Relaxed crystal structures

MgSnO3 (R32), relaxed in r2SCAN:
{"group": "R32", "cell": {"a": 5.241, "c": 14.183}, "sites": [["Sn", "6c", 0, 0, 0.1021], ["Mg", "6c", 0, 0, 0.3933], ["O", "9d", 0.296, 0, 0], ["O", "9e", 0.6946, 0, 0.5]]}
